Relaxed structures: Fm-3m Pt(111) on P4/mbm Hf3Ge2(110)

11 cells of Pt(111) on 2 of Hf3Ge2(110), with [2-31] along [001]; the film is strained by +2.7% and −2.5% in the plane and +0.0% along its normal. The learned potential PET-MAD placed the film on the substrate, for up to three pairs of terminations. DFT then relaxed up to 6 Å on each side of the interface, with the rest of the substrate held and the rest of the film rigid, and the same atoms of each slab alone.

The interface (Ge24Hf36Pt66), relaxed in r2SCAN+rVV10:
126
Lattice="7.3683 0 0 0 10.0244 0 0 0 40.32" pbc="T T F"
Ge 3.679 6.229 6.828
Ge 7.363 6.229 6.828
Ge 3.68 8.806 6.829
Ge 7.364 8.806 6.829
Hf 1.837 0.672 7.086
Hf 5.521 0.672 7.086
Hf 1.838 4.337 7.084
Hf 5.522 4.337 7.084
Ge 3.681 2.505 8.013
Ge 7.365 2.505 8.013
Hf 1.839 7.516 8.466
Hf 5.523 7.516 8.466
Hf 3.682 0.011 9.401
Hf 7.366 0.011 9.401
Hf 3.68 5.001 9.402
Hf 7.364 5.001 9.402
Hf 1.84 2.508 10.143
Hf 5.524 2.508 10.143
Ge 0 7.518 10.546
Ge 3.684 7.518 10.546
Ge 0 1.198 11.885
Ge 3.684 1.198 11.885
Ge 0 3.815 11.885
Ge 3.684 3.815 11.885
Hf 1.842 5.814 11.885
Hf 5.526 5.814 11.885
Hf 1.842 9.222 11.885
Hf 5.526 9.222 11.885
Ge 0 7.518 13.193
Ge 3.684 7.518 13.193
Hf 1.842 2.506 13.589
Hf 5.526 2.506 13.589
Hf 0 0 14.391
Hf 3.684 0 14.391
Hf 0 5.012 14.391
Hf 3.684 5.012 14.391
Hf 1.842 7.518 15.193
Hf 5.526 7.518 15.193
Ge 0.002 2.501 15.584
Ge 3.683 2.51 15.579
Hf 1.847 0.789 16.924
Hf 5.521 0.816 16.946
Hf 1.829 4.244 16.922
Hf 5.541 4.186 16.932
Ge 3.737 6.183 16.914
Ge 7.321 6.185 16.924
Ge 3.723 8.858 16.911
Ge 7.329 8.856 16.913
Ge 3.646 2.558 18.142
Ge 0.042 2.464 18.172
Hf 1.846 7.524 18.331
Hf 5.528 7.537 18.658
Hf 0.033 0 19.634
Hf 3.557 0.091 19.575
Hf 7.303 4.911 19.616
Hf 3.809 5.01 19.608
Hf 5.507 2.445 20.008
Hf 1.871 2.584 20.138
Ge 0.394 7.381 20.448
Ge 3.347 7.607 20.435
Pt 1.354 0.407 21.923
Pt 5.184 4.077 21.948
Pt 6.074 1.024 22.047
Pt 3.514 1.958 22.034
Pt 2.53 4.72 21.962
Pt 0.334 3.123 22.079
Pt 7.272 5.754 22.247
Pt 4.617 6.631 22.184
Pt 6.606 8.511 22.177
Pt 3.945 9.34 22.158
Pt 1.913 7.561 22.411
Pt 2.843 0.563 24.425
Pt 0.152 1.483 24.398
Pt 4.862 2.373 24.414
Pt 2.17 3.24 24.355
Pt 4.16 5.07 24.43
Pt 6.828 4.213 24.482
Pt 1.535 5.958 24.543
Pt 6.183 6.932 24.515
Pt 0.808 8.813 24.516
Pt 5.513 9.671 24.467
Pt 3.526 7.835 24.564
Pt 4.423 0.837 26.722
Pt 1.746 1.736 26.687
Pt 6.426 2.648 26.71
Pt 3.748 3.549 26.686
Pt 1.088 4.436 26.723
Pt 5.762 5.377 26.738
Pt 0.416 7.205 26.744
Pt 2.413 9.045 26.729
Pt 7.098 9.967 26.723
Pt 3.097 6.277 26.76
Pt 5.11 8.128 26.756
Pt 1.317 0.209 28.961
Pt 6.006 1.121 28.961
Pt 3.327 2.032 28.961
Pt 0.648 2.943 28.961
Pt 5.337 3.855 28.961
Pt 2.657 4.766 28.961
Pt 7.346 5.677 28.961
Pt 4.667 6.588 28.961
Pt 1.987 7.5 28.961
Pt 6.676 8.411 28.961
Pt 3.997 9.322 28.961
Pt 2.887 0.5 31.206
Pt 0.208 1.412 31.206
Pt 4.897 2.323 31.206
Pt 2.218 3.234 31.206
Pt 6.907 4.146 31.206
Pt 4.227 5.057 31.206
Pt 1.548 5.968 31.206
Pt 6.237 6.88 31.206
Pt 3.557 7.791 31.206
Pt 0.878 8.702 31.206
Pt 5.567 9.614 31.206
Pt 4.451 0.8 33.491
Pt 1.772 1.711 33.491
Pt 6.461 2.623 33.491
Pt 3.781 3.534 33.491
Pt 1.102 4.445 33.491
Pt 5.791 5.357 33.491
Pt 3.111 6.268 33.491
Pt 0.432 7.179 33.491
Pt 5.121 8.091 33.491
Pt 2.442 9.002 33.491
Pt 7.13 9.913 33.491

The strained slab of Fm-3m Pt(111) alone (Pt66), relaxed in r2SCAN+rVV10:
66
Lattice="7.3683 0 0 0 10.0244 0 0 0 25.6" pbc="T T F"
Pt 1.271 0.267 7.208
Pt 5.96 1.178 7.207
Pt 3.281 2.089 7.207
Pt 0.602 3 7.208
Pt 5.29 3.911 7.207
Pt 2.611 4.823 7.207
Pt 7.3 5.734 7.208
Pt 4.62 6.646 7.208
Pt 1.941 7.557 7.207
Pt 6.631 8.468 7.207
Pt 3.951 9.379 7.208
Pt 2.845 0.55 9.474
Pt 0.166 1.461 9.474
Pt 4.855 2.372 9.474
Pt 2.176 3.283 9.474
Pt 6.864 4.195 9.474
Pt 4.185 5.106 9.474
Pt 1.506 6.017 9.474
Pt 6.195 6.929 9.474
Pt 3.515 7.84 9.474
Pt 0.836 8.751 9.474
Pt 5.525 9.662 9.474
Pt 4.419 0.832 11.697
Pt 1.74 1.744 11.698
Pt 6.429 2.655 11.698
Pt 3.749 3.566 11.697
Pt 1.07 4.478 11.697
Pt 5.759 5.389 11.698
Pt 3.079 6.3 11.698
Pt 0.4 7.211 11.698
Pt 5.089 8.123 11.697
Pt 2.41 9.034 11.697
Pt 7.099 9.945 11.697
Pt 1.309 0.204 13.921
Pt 5.998 1.115 13.921
Pt 3.318 2.026 13.921
Pt 0.639 2.938 13.921
Pt 5.328 3.849 13.921
Pt 2.649 4.76 13.921
Pt 7.338 5.671 13.921
Pt 4.658 6.583 13.921
Pt 1.979 7.494 13.921
Pt 6.668 8.405 13.921
Pt 3.988 9.317 13.921
Pt 2.879 0.495 16.166
Pt 0.2 1.406 16.166
Pt 4.888 2.317 16.166
Pt 2.209 3.229 16.166
Pt 6.898 4.14 16.166
Pt 4.219 5.051 16.166
Pt 1.539 5.963 16.166
Pt 6.228 6.874 16.166
Pt 3.549 7.785 16.166
Pt 0.869 8.697 16.166
Pt 5.558 9.608 16.166
Pt 4.443 0.794 18.451
Pt 1.763 1.706 18.451
Pt 6.452 2.617 18.451
Pt 3.773 3.528 18.451
Pt 1.093 4.439 18.451
Pt 5.782 5.351 18.451
Pt 3.103 6.262 18.451
Pt 0.424 7.173 18.451
Pt 5.112 8.085 18.451
Pt 2.433 8.996 18.451
Pt 7.122 9.907 18.451

The interface (Ge24Hf36Pt66), relaxed in r2SCAN+rVV10:
126
Lattice="7.3683 0 0 0 10.0244 0 0 0 40.32" pbc="T T F"
Ge 3.681 7.519 6.571
Ge 7.365 7.519 6.571
Hf 1.838 2.506 7.066
Hf 5.522 2.506 7.066
Hf 0.002 5.011 7.676
Hf 3.686 5.011 7.676
Hf 3.68 10.022 7.675
Hf 7.364 10.022 7.675
Hf 1.841 7.52 8.613
Hf 5.525 7.52 8.613
Ge 3.683 2.506 8.971
Ge 7.367 2.506 8.971
Hf 1.842 0.803 10.255
Hf 5.526 0.803 10.255
Hf 1.841 4.212 10.257
Hf 5.525 4.212 10.257
Ge 3.683 6.189 10.261
Ge 7.367 6.189 10.261
Ge 0.001 8.848 10.26
Ge 3.685 8.848 10.26
Ge 0 2.506 11.564
Ge 3.684 2.506 11.564
Hf 1.842 7.518 11.96
Hf 5.526 7.518 11.96
Hf 0 0 12.762
Hf 3.684 0 12.762
Hf 0 5.012 12.762
Hf 3.684 5.012 12.762
Hf 1.842 2.506 13.564
Hf 5.526 2.506 13.564
Ge 0 7.518 13.96
Ge 3.684 7.518 13.96
Ge 0 1.198 15.268
Ge 3.684 1.198 15.268
Ge 0 3.815 15.268
Ge 3.684 3.815 15.268
Hf 1.842 5.814 15.268
Hf 5.526 5.814 15.268
Hf 1.842 9.222 15.268
Hf 5.526 9.222 15.268
Ge 3.689 7.518 16.584
Ge 7.363 7.519 16.592
Hf 1.845 2.504 16.973
Hf 5.523 2.506 16.973
Hf 0.006 5.015 17.766
Hf 3.686 5.02 17.802
Hf 3.683 10.019 17.794
Hf 7.363 10.023 17.765
Hf 1.843 7.526 18.611
Hf 5.524 7.506 18.636
Ge 3.684 2.506 18.992
Ge 7.366 2.505 18.971
Ge 0.032 6.186 20.18
Ge 3.669 8.877 20.249
Ge 7.355 8.858 20.18
Hf 1.792 0.885 20.331
Hf 5.563 0.884 20.327
Hf 1.802 4.113 20.317
Hf 5.58 4.153 20.319
Ge 3.662 6.155 20.269
Pt 3.611 0.246 22.339
Pt 1.428 6.083 22.257
Pt 6.114 6.253 22.281
Pt 1.3 8.809 22.277
Pt 6.007 8.979 22.286
Pt 5.14 2.435 22.424
Pt 2.329 2.588 22.43
Pt 7.324 3.874 22.436
Pt 3.826 4.739 22.359
Pt 3.714 7.524 22.366
Pt 0.103 1.152 22.459
Pt 3.852 3.303 24.734
Pt 5.891 5.102 24.724
Pt 3.192 6.062 24.715
Pt 0.536 6.949 24.677
Pt 5.265 7.813 24.685
Pt 2.592 8.763 24.688
Pt 7.257 9.633 24.729
Pt 4.615 0.561 24.772
Pt 1.898 1.399 24.784
Pt 6.596 2.412 24.777
Pt 1.25 4.222 24.775
Pt 6.17 0.825 27.002
Pt 3.486 1.741 27.005
Pt 0.808 2.655 27.008
Pt 5.48 3.578 26.994
Pt 2.812 4.489 27.005
Pt 0.117 5.397 26.992
Pt 4.801 6.3 26.978
Pt 2.118 7.213 26.977
Pt 6.807 8.11 26.977
Pt 4.148 9.019 26.983
Pt 1.474 9.916 27
Pt 3.043 0.206 29.226
Pt 0.364 1.118 29.226
Pt 5.053 2.029 29.226
Pt 2.373 2.94 29.226
Pt 7.062 3.851 29.226
Pt 4.383 4.763 29.226
Pt 1.704 5.674 29.226
Pt 6.392 6.585 29.226
Pt 3.713 7.497 29.226
Pt 1.034 8.408 29.226
Pt 5.723 9.319 29.226
Pt 4.613 0.497 31.471
Pt 1.934 1.409 31.471
Pt 6.623 2.32 31.471
Pt 3.943 3.231 31.471
Pt 1.264 4.143 31.471
Pt 5.953 5.054 31.471
Pt 3.274 5.965 31.471
Pt 0.594 6.877 31.471
Pt 5.283 7.788 31.471
Pt 2.604 8.699 31.471
Pt 7.293 9.611 31.471
Pt 6.177 0.797 33.756
Pt 3.498 1.708 33.756
Pt 0.818 2.62 33.756
Pt 5.507 3.531 33.756
Pt 2.828 4.442 33.756
Pt 0.148 5.354 33.756
Pt 4.837 6.265 33.756
Pt 2.158 7.176 33.756
Pt 6.847 8.087 33.756
Pt 4.167 8.999 33.756
Pt 1.488 9.91 33.756
